Relaxed surfaces of SbSi3Ge4Ti8Pt8 (I-4m2)

Miller indices refer to the conventional cell with roughly a = 8.4 Å, c = 11.9 Å. A slab's termination, or an adsorbate's site, needn't be the most stable one. Unless it was free, the lattice is the bulk crystal's, which may come from another functional.

A (312) slab (20 Ge, 40 Pt, 5 Sb, 15 Si and 40 Ti atoms), relaxed in r2SCAN with the first 48 atoms held:
120
Lattice="8.4175 0 0 -0.0164 20.6219 0 0 0 28.0806" pbc="T T F"
Ti 0.004 1.723 12.219
Sb 0 6.878 12.219
Ge 4.209 6.884 12.227
Pt 4.238 9.484 12.195
Pt 8.377 9.522 12.241
Ti -0.004 12.034 12.219
Ti 4.205 12.007 12.182
Si -0.008 17.189 12.219
Ge 4.201 17.184 12.211
Pt 8.376 19.735 12.237
Ti 4.213 1.749 12.257
Pt 4.237 19.766 12.289
Ge 2.104 0.011 13.431
Si 6.326 0.011 13.431
Pt 2.145 2.611 13.42
Ge 2.109 10.31 13.438
Si 6.304 10.31 13.438
Pt 6.35 12.83 13.411
Pt 2.059 12.893 13.366
Ti 2.066 15.498 13.416
Ti 6.342 15.5 13.414
Pt 6.281 2.559 13.456
Ti 2.139 5.134 13.453
Ti 6.28 5.132 13.455
Ge 0.004 3.437 14.642
Si 4.213 3.443 14.65
Ti 4.209 8.598 14.65
Sb 4.205 13.754 14.65
Pt 0.025 16.359 14.626
Ti -0.008 18.882 14.612
Ti 4.201 18.909 14.65
Pt 0.041 6.019 14.72
Pt 4.18 5.988 14.668
Ti 0 8.625 14.687
Ge -0.004 13.759 14.658
Pt 4.164 16.398 14.672
Ti 2.145 1.753 15.845
Ti 6.287 1.751 15.847
Pt 2.137 19.705 15.841
Pt 6.264 19.768 15.797
Si 2.113 6.886 15.861
Ge 6.308 6.886 15.861
Pt 2.068 9.435 15.886
Pt 6.35 9.486 15.85
Ti 2.068 12.007 15.885
Ti 6.344 12.009 15.884
Si 2.091 17.186 15.869
Ge 6.314 17.186 15.869
Ge 5.022 3.514 7.545
Pt 4.414 5.951 7.597
Ti 4.234 8.524 7.598
Ti 0.001 8.249 7.885
Ge 2.121 6.772 8.487
Si 6.369 6.864 8.624
Pt 2.174 9.453 8.64
Pt 6.27 9.458 8.639
Ti 2.112 11.978 8.736
Ti 6.342 1.687 8.826
Ti 6.306 11.982 8.765
Ti 2.027 1.47 9.013
Ti 0.006 5.268 9.567
Sb 4.225 20.389 9.578
Pt 0.032 2.705 9.817
Ti 4.203 5.082 9.83
Ge 0.013 10.336 9.76
Si 4.213 10.349 9.769
Pt 0.037 12.935 9.797
Pt 4.171 12.894 9.809
Ge -0.014 20.604 9.792
Pt 4.146 2.558 9.876
Ti 0 15.457 9.929
Ti 4.196 15.446 9.989
Ti 2.057 18.956 10.948
Ti 6.351 18.953 10.928
Si 2.078 3.451 11.013
Ge 6.343 3.456 11.022
Pt 2.135 5.945 10.978
Pt 6.272 6.01 10.989
Ti 2.135 8.597 11.014
Ti 6.285 8.618 11.017
Si 2.098 13.798 10.971
Ge 6.312 13.795 10.981
Pt 2.049 16.357 11.012
Pt 6.358 16.397 11.013
Pt 4.245 2.708 16.966
Pt 8.386 2.655 17.039
Ge 4.217 0.139 17.082
Ti 0.013 5.171 17.133
Ti 4.212 5.24 17.135
Si -0.003 10.314 17.06
Ge 4.211 10.307 17.061
Pt 4.223 12.875 17.132
Pt 8.398 12.857 17.05
Ti 0.003 15.475 17.084
Ti 4.19 15.455 17.16
Sb -0.011 20.598 17.36
Si 6.307 3.616 17.917
Ge 2.12 3.581 17.992
Pt 2.141 16.415 18.14
Pt 6.343 6.028 18.24
Pt 2.093 6.095 18.187
Si 6.337 13.855 18.188
Pt 6.255 16.328 18.201
Ti 6.284 18.847 18.241
Ti 2.128 18.885 18.249
Ti 2.15 8.62 18.327
Ti 6.274 8.629 18.343
Ge 2.07 13.857 18.336
Ge -0.005 7.058 19.209
Si 4.209 17.255 19.306
Pt 4.226 19.617 19.292
Pt 0.032 9.57 19.382
Pt 4.184 9.606 19.508
Ti 0.01 12.075 19.475
Ti 4.206 12.111 19.524
Sb 4.22 6.846 19.816
Pt 6.34 13.002 20.386
Si 2.089 10.383 20.474
Ge 6.339 10.478 20.555
Pt 2.087 12.716 20.627

A (103) slab (12 Ge, 24 Pt, 3 Sb, 9 Si and 24 Ti atoms), relaxed in r2SCAN with the first 28 atoms held:
72
Lattice="8.4216 0 0 4.2108 13.9632 0 0 0 25.3886" pbc="T T F"
Pt 8.422 1.248 10.849
Pt 4.211 1.337 10.862
Pt 6.311 8.266 10.938
Pt 10.532 8.266 10.938
Ti 4.211 3.802 11.343
Ti 8.422 3.781 11.299
Ti 6.284 10.754 11.357
Ti 10.559 10.754 11.357
Ge 2.099 1.891 12.243
Ge 6.323 1.891 12.243
Si 4.211 8.879 12.24
Si 8.422 8.875 12.232
Pt 4.211 11.392 12.648
Pt 2.185 4.435 12.687
Pt 6.236 4.435 12.687
Pt 8.422 11.346 12.724
Ti 2.138 7.004 13.123
Ti 6.284 7.004 13.123
Ti 4.211 13.956 13.137
Ti 4.211 0.014 13.182
Si 4.211 5.074 14.043
Sb 8.422 5.069 14.034
Ge 6.309 12.057 14.031
Ge 10.534 12.057 14.031
Pt 4.211 7.592 14.437
Pt 2.111 0.647 14.526
Pt 6.311 0.647 14.526
Pt 8.422 7.681 14.45
Pt 2.11 2.106 7.556
Pt 6.312 2.106 7.556
Ti 2.11 4.509 7.965
Ti 6.311 4.509 7.965
Ti 8.422 10.901 8.148
Ti 4.211 10.983 8.085
Si 4.211 2.596 8.622
Si 8.422 2.593 8.601
Ge 6.316 9.388 8.606
Ge 10.527 9.388 8.606
Pt 4.211 5.145 9.113
Pt 8.422 5.126 9.125
Pt 6.202 12.021 9.1
Pt 10.642 12.021 9.1
Ti 2.056 0.612 9.53
Ti 6.366 0.612 9.53
Ti 4.211 7.749 9.464
Ti 8.422 7.741 9.498
Si 4.211 12.702 10.44
Sb 8.422 12.694 10.409
Ge 2.108 5.762 10.454
Ge 6.313 5.762 10.454
Ti 2.136 3.121 14.982
Ti 6.286 3.121 14.982
Ti 4.211 10.122 14.986
Ti 8.422 10.117 14.96
Si 4.211 1.376 15.82
Si 8.422 1.39 15.813
Ge 6.319 8.217 15.92
Ge 10.525 8.217 15.92
Pt 4.211 3.896 16.147
Pt 8.422 3.804 16.276
Pt 6.359 10.814 16.252
Pt 10.484 10.814 16.252
Ti 4.211 6.459 16.748
Ti 6.265 13.294 16.717
Ti 10.578 13.294 16.717
Ti 8.422 6.546 16.825
Ge 2.086 4.884 17.244
Ge 6.335 4.884 17.244
Si 8.422 11.569 17.368
Pt 8.422 13.933 17.749
Pt 8.422 0.109 17.808
Sb 4.211 11.295 17.932

A (310) slab (16 Ge, 32 Pt, 4 Sb, 12 Si and 32 Ti atoms), relaxed in r2SCAN with the first 29 atoms held:
96
Lattice="11.8984 0 0 -5.9492 13.3157 0 0 0 25.3457" pbc="T T F"
Ti 0 9.342 10.718
Pt 1.439 4.655 11.341
Pt -1.439 11.317 11.348
Pt 4.46 11.344 11.267
Pt 7.438 4.736 11.368
Ti 0 0.041 11.988
Ge 8.924 0.004 12.017
Ti -2.975 6.658 12.009
Si 0.01 6.658 12.009
Ti 2.975 6.658 12.009
Si 5.94 6.658 12.009
Ge -2.975 13.311 12
Ti 0 13.275 12.029
Pt 7.438 8.579 12.649
Pt 10.459 1.999 12.669
Pt 1.439 8.66 12.676
Pt 4.46 1.972 12.75
Ti 0 3.974 13.299
Ge 2.975 4.003 13.336
Ge 8.924 3.986 13.345
Ti -2.925 10.653 13.34
Si 0 10.653 13.34
Ti 2.925 10.653 13.34
Sb 5.949 10.653 13.34
Ti 5.949 4.015 13.381
Pt -1.489 6.017 13.93
Pt 4.51 5.99 14.011
Pt 1.439 12.645 14.004
Pt -4.46 12.726 14.031
Pt 7.248 6.289 7.567
Pt 4.675 12.61 7.639
Sb -0.077 7.974 7.768
Ge 2.878 1.268 7.963
Ge 9.135 1.298 8.042
Si 5.743 8.141 8.004
Ti 0.155 1.321 8.082
Ti 2.933 7.868 8.177
Ti -2.97 7.981 8.153
Ti 5.437 0.899 8.259
Pt 4.35 3.306 8.747
Pt -1.316 3.284 8.846
Pt -4.439 10.009 8.788
Pt 1.492 9.997 8.812
Ge 8.971 5.253 9.23
Ge 2.918 5.362 9.231
Ti 0.107 5.408 9.299
Ti 2.955 11.974 9.33
Ti -2.861 12.088 9.299
Ti 5.885 5.407 9.376
Si -0.004 11.919 9.351
Si 6.087 11.928 9.398
Pt 7.443 0.58 9.95
Pt 1.446 0.667 10.089
Pt -1.474 7.3 10.108
Pt 4.462 7.337 10.109
Sb 5.976 2.656 10.638
Ti 5.945 9.305 10.616
Si 0.05 2.683 10.692
Ti 2.926 2.684 10.682
Ti 8.972 2.666 10.655
Ge 2.978 9.337 10.699
Ge -2.947 9.353 10.678
Ge 3.001 7.969 14.623
Si 0.019 1.313 14.665
Si 5.971 1.315 14.655
Ti 8.917 1.302 14.663
Ti 2.961 1.362 14.72
Ti 5.942 7.927 14.674
Ge -2.951 7.97 14.701
Ti -0.01 8.006 14.661
Pt 1.417 3.292 15.297
Pt 7.379 3.301 15.261
Pt -1.453 9.996 15.342
Pt 4.413 9.97 15.324
Ti 8.927 5.221 16.05
Ti 2.979 5.297 15.966
Si 6.033 5.343 15.999
Ti -0.023 11.998 15.968
Ge 3.069 12.062 16.025
Ti 6.093 11.9 16.118
Ge -2.997 12.065 16.095
Sb -0.091 5.409 16.257
Pt 4.564 0.745 16.529
Pt 10.55 0.681 16.514
Pt 7.407 7.289 16.552
Pt 1.602 7.45 16.585
Ti -3.434 9.632 17.012
Ti 6.067 2.648 17.246
Ti -0.125 2.749 17.221
Si 5.923 9.314 17.218
Si 0.211 9.365 17.161
Ge 8.948 2.676 17.28
Ti 3.136 9.322 17.312
Ge 2.901 2.617 17.428
Pt 4.539 4.609 17.72
Pt 1.491 11.221 17.77

A (100) slab (12 Ge, 24 Pt, 3 Sb, 9 Si and 24 Ti atoms), relaxed in r2SCAN:
72
Lattice="8.4216 0 0 0 11.8984 0 0 0 27.3459" pbc="T T F"
Ti 2.099 5.925 7.471
Ti 6.323 5.925 7.471
Pt 4.211 7.283 7.608
Pt 0 7.314 7.656
Ge 2.109 8.66 7.658
Ge 6.312 8.66 7.658
Sb 0 0.194 9.184
Ti 4.211 9.011 9.448
Ti 0 3.008 9.531
Ti 4.211 2.966 9.524
Pt 2.109 4.461 9.483
Pt 6.313 4.461 9.483
Si 4.211 5.846 9.509
Si 0 5.856 9.521
Ti 0 9.053 9.48
Pt 2.174 10.462 9.499
Pt 6.247 10.462 9.499
Si 4.211 11.858 9.623
Ti 2.067 5.987 11.528
Ti 6.354 5.987 11.528
Pt 4.211 7.473 11.499
Ti 2.092 0.045 11.575
Ti 6.329 0.045 11.575
Pt 0 1.504 11.641
Pt 4.211 1.481 11.625
Ge 2.108 2.987 11.577
Ge 6.314 2.987 11.577
Pt 0 7.436 11.587
Ge 2.099 8.956 11.575
Ge 6.323 8.956 11.575
Si 0 0.019 13.673
Si 4.211 0.013 13.673
Ti 0 3.001 13.673
Ti 4.211 2.97 13.673
Pt 2.025 4.499 13.673
Pt 6.397 4.499 13.673
Si 0 5.99 13.673
Sb 4.211 5.983 13.673
Ti 0 8.983 13.673
Ti 4.211 9.023 13.673
Pt 2.106 10.485 13.673
Pt 6.315 10.485 13.673
Pt 0 1.504 15.705
Pt 4.211 1.481 15.721
Ti 2.092 0.045 15.771
Ti 6.329 0.045 15.771
Ge 2.108 2.987 15.769
Ge 6.314 2.987 15.769
Ti 2.067 5.987 15.818
Ti 6.354 5.987 15.818
Pt 0 7.436 15.759
Pt 4.211 7.473 15.847
Ge 2.099 8.956 15.771
Ge 6.323 8.956 15.771
Si 4.211 11.858 17.723
Ti 0 3.008 17.815
Ti 4.211 2.966 17.822
Si 4.211 5.846 17.837
Si 0 5.856 17.825
Pt 2.174 10.462 17.847
Pt 6.247 10.462 17.847
Pt 2.109 4.461 17.863
Pt 6.313 4.461 17.863
Ti 4.211 9.011 17.898
Ti 0 9.053 17.866
Sb 0 0.194 18.162
Pt 0 7.314 19.69
Pt 4.211 7.283 19.738
Ge 2.109 8.66 19.688
Ge 6.312 8.66 19.688
Ti 2.099 5.925 19.875
Ti 6.323 5.925 19.875

A (001) slab (8 Ge, 16 Pt, 2 Sb, 6 Si and 16 Ti atoms), relaxed in r2SCAN with the first 24 atoms held:
48
Lattice="8.4216 0 0 0 8.4216 0 0 0 25.1621" pbc="T T F"
Pt 2.185 0 10.328
Pt 6.236 0 10.328
Pt 2.111 4.211 10.278
Pt 6.311 4.211 10.278
Ti 4.211 0 11.814
Ge 2.099 2.112 11.814
Ge 6.323 2.112 11.814
Ti 0 4.211 11.814
Ti 4.211 4.211 11.765
Ge 2.099 6.309 11.814
Ge 6.323 6.309 11.814
Ti 0 0 11.863
Pt 4.211 2.026 13.299
Pt 0 2.1 13.349
Pt 0 6.322 13.349
Pt 4.211 6.396 13.299
Si 0 0 14.788
Si 4.211 0 14.798
Ti 2.073 2.073 14.788
Ti 6.349 2.073 14.788
Si 0 4.211 14.779
Sb 4.211 4.211 14.788
Ti 2.073 6.349 14.788
Ti 6.349 6.349 14.788
Pt 0 2.442 7.511
Pt 0 5.98 7.511
Pt 4.211 2.118 7.601
Pt 4.211 6.304 7.601
Sb 0 0 8.518
Si 4.211 0 8.76
Si 4.211 4.211 8.768
Ti 2.116 2.127 8.871
Ti 6.305 2.127 8.871
Ti 2.116 6.295 8.871
Ti 6.305 6.295 8.871
Si 0 4.211 8.967
Pt 2.094 0 16.173
Pt 6.327 0 16.173
Pt 1.997 4.211 16.242
Pt 6.424 4.211 16.242
Ti 0 0 17.727
Ti 4.211 0 17.7
Ge 2.128 2.095 17.841
Ge 6.293 2.095 17.841
Ti 0 4.211 17.757
Ti 4.211 4.211 17.8
Ge 2.128 6.327 17.841
Ge 6.293 6.327 17.841

A (111) slab (16 Ge, 32 Pt, 4 Sb, 12 Si and 32 Ti atoms), relaxed in r2SCAN with the first 35 atoms held:
96
Lattice="11.9099 0 0 5.955 13.3054 0 0 0 25.3437" pbc="T T F"
Si 2.977 1.331 10.701
Si 8.932 1.314 10.692
Ti 11.91 1.302 10.737
Sb 5.955 7.975 10.696
Ti 8.978 7.975 10.696
Si 11.91 7.975 10.696
Ti 14.841 7.975 10.696
Pt 10.365 12.655 11.311
Pt 7.5 5.952 11.412
Pt 13.395 6.023 11.38
Pt 16.38 12.673 11.387
Ti 2.977 3.982 12.028
Ge 5.945 3.982 12.028
Ti 8.932 3.982 12.028
Ge 11.919 3.982 12.028
Ge 8.932 10.631 12.036
Ti 11.91 10.591 12.006
Ge 14.887 10.639 12.019
Ti 5.955 10.679 12.05
Pt 7.5 2.013 12.644
Pt 1.485 1.941 12.675
Pt 4.41 8.615 12.745
Pt 10.425 8.597 12.668
Ti 11.91 6.663 13.318
Si 2.977 6.634 13.355
Ti 5.955 6.622 13.4
Si 8.932 6.651 13.363
Si 5.955 13.295 13.359
Ti 8.887 13.295 13.359
Sb 11.91 13.295 13.359
Ti 14.933 13.295 13.359
Pt 4.47 4.687 14.05
Pt 10.365 4.67 13.973
Pt 7.44 11.343 14.043
Pt 13.455 11.272 14.074
Pt 7.257 4.432 7.597
Pt 10.429 11.166 7.583
Sb 11.836 2.707 7.791
Si 5.785 2.554 8.034
Ti 12.082 9.309 8.087
Si 14.81 9.348 8.111
Ti 8.94 2.694 8.15
Ti 2.944 2.803 8.164
Si 9.17 9.306 8.219
Ti 5.428 9.699 8.282
Pt 7.539 0.713 8.836
Pt 4.355 7.349 8.756
Pt 10.567 7.374 8.846
Pt 1.578 0.736 8.851
Ti 12.021 5.246 9.312
Ge 2.911 5.3 9.255
Ge 8.988 5.399 9.266
Ti 14.994 11.884 9.339
Ge 11.998 12.045 9.323
Ge 5.92 12.054 9.287
Ti 5.871 5.246 9.402
Ti 8.907 12.002 9.369
Pt 7.48 10.013 9.947
Pt 4.41 3.266 10.097
Pt 10.373 3.295 10.105
Pt 13.358 9.953 10.106
Ti 5.937 1.337 10.632
Ge 3.013 2.664 14.644
Ti 11.908 2.611 14.694
Ti 5.952 2.71 14.701
Ge 8.969 2.659 14.709
Ge 5.981 9.324 14.663
Ti 8.925 9.33 14.673
Ge 11.917 9.332 14.698
Ti 14.867 9.27 14.739
Pt 7.446 7.282 15.249
Pt 4.407 0.648 15.342
Pt 10.421 0.613 15.329
Pt 13.381 7.297 15.33
Ti 2.98 5.33 16.004
Si 6.061 5.284 16
Ti 8.941 5.401 16.039
Si 9.049 11.929 15.954
Si 14.905 11.9 16.029
Ti 5.935 11.982 16
Ti 12.045 12.065 16.166
Sb 11.818 5.218 16.281
Pt 1.617 3.188 16.601
Pt 7.44 3.336 16.554
Pt 4.507 9.971 16.567
Pt 10.449 10.065 16.566
Ti 8.538 0.977 17.065
Ti 11.547 7.867 17.159
Ti 3.123 1.303 17.325
Ti 6.1 8.021 17.252
Ge 8.891 8.016 17.326
Ge 12.042 1.242 17.379
Ge 5.92 1.298 17.365
Ge 14.984 7.986 17.375
Pt 4.624 6.02 17.726
Pt 7.623 12.558 17.728

A (114) slab (16 Ge, 32 Pt, 4 Sb, 12 Si and 32 Ti atoms), relaxed in r2SCAN with the first 37 atoms held:
96
Lattice="11.9099 0 0 5.955 13.3131 0 0 0 25.3409" pbc="T T F"
Ti 11.91 9.337 10.693
Pt 13.395 4.63 11.273
Pt 7.5 4.706 11.291
Pt 16.32 11.361 11.288
Pt 10.425 11.33 11.359
Si 8.932 -0.001 11.989
Ti 11.91 0.036 11.959
Ti 2.977 6.651 11.98
Ge 5.945 6.651 11.98
Ti 8.932 6.651 11.98
Ge 11.919 6.651 11.98
Si 8.932 13.304 11.971
Ti 11.91 13.267 12
Pt 10.425 1.973 12.6
Pt 4.41 1.942 12.672
Pt 7.5 8.596 12.669
Pt 13.395 8.673 12.686
Ge 2.977 3.996 13.306
Ge 8.932 3.979 13.315
Ti 11.91 3.966 13.267
Sb 5.955 10.644 13.31
Ti 8.978 10.644 13.31
Si 11.91 10.644 13.31
Ti 14.841 10.644 13.31
Ti 5.955 4.01 13.354
Pt 10.365 6.034 13.949
Pt 13.395 12.616 13.934
Pt 4.47 6.002 14.02
Pt 7.5 12.692 13.952
Ti 2.977 1.324 14.641
Ge 5.964 1.324 14.641
Ti 8.932 1.324 14.641
Ge 11.9 1.324 14.641
Si 8.932 7.985 14.65
Ti 11.91 8.022 14.62
Si 14.887 7.976 14.632
Ti 5.955 7.94 14.662
Pt 7.508 6.026 7.636
Pt 16.444 12.735 7.552
Sb 11.821 7.96 7.7
Ge 2.878 1.287 7.952
Ge 9.068 1.384 8.021
Ti 12.053 1.337 8.08
Si 6.096 7.964 8.096
Ti 8.989 7.965 8.068
Ti 5.44 0.986 8.243
Ti 14.619 7.695 8.194
Pt 4.332 3.393 8.715
Pt 10.573 3.339 8.827
Pt 7.523 9.902 8.768
Pt 13.419 9.925 8.78
Ge 11.862 11.923 9.229
Si 9.058 5.245 9.323
Si 2.946 5.332 9.319
Ti 5.874 5.375 9.326
Ti 12.041 5.409 9.252
Ge 6.068 11.891 9.294
Ti 14.849 11.974 9.318
Ti 9.025 12.063 9.295
Pt 7.483 0.596 9.992
Pt 4.448 7.329 9.964
Pt 10.407 7.276 10.03
Pt 1.479 0.665 10.1
Ti 2.927 2.656 10.644
Sb 5.961 2.66 10.609
Ti 8.972 2.653 10.623
Ti 5.94 9.304 10.606
Si 11.95 2.684 10.659
Ge 8.988 9.326 10.67
Ge 14.904 9.317 10.664
Pt 10.39 9.961 15.226
Pt 7.416 3.352 15.253
Pt 16.294 9.92 15.272
Pt 1.487 3.304 15.366
Ti 2.976 5.342 15.949
Ti 11.874 11.947 15.921
Ti 8.961 5.251 15.998
Si 6.063 5.38 15.963
Ge 14.956 12.017 15.977
Ti 6.073 11.89 16.109
Ge 8.902 12.042 16.077
Sb 11.825 5.428 16.223
Pt 10.455 0.636 16.542
Pt 4.525 0.724 16.541
Pt 7.516 7.33 16.475
Pt 13.528 7.466 16.518
Si 3.223 2.705 17.131
Ti 11.485 2.815 17.107
Ti 8.705 9.567 17.082
Si 8.904 2.63 17.173
Ti 6.125 2.629 17.252
Ti 14.99 9.344 17.257
Ge 5.966 9.374 17.28
Ge 11.829 9.294 17.376
Pt 4.586 4.588 17.665
Pt 13.363 11.26 17.752
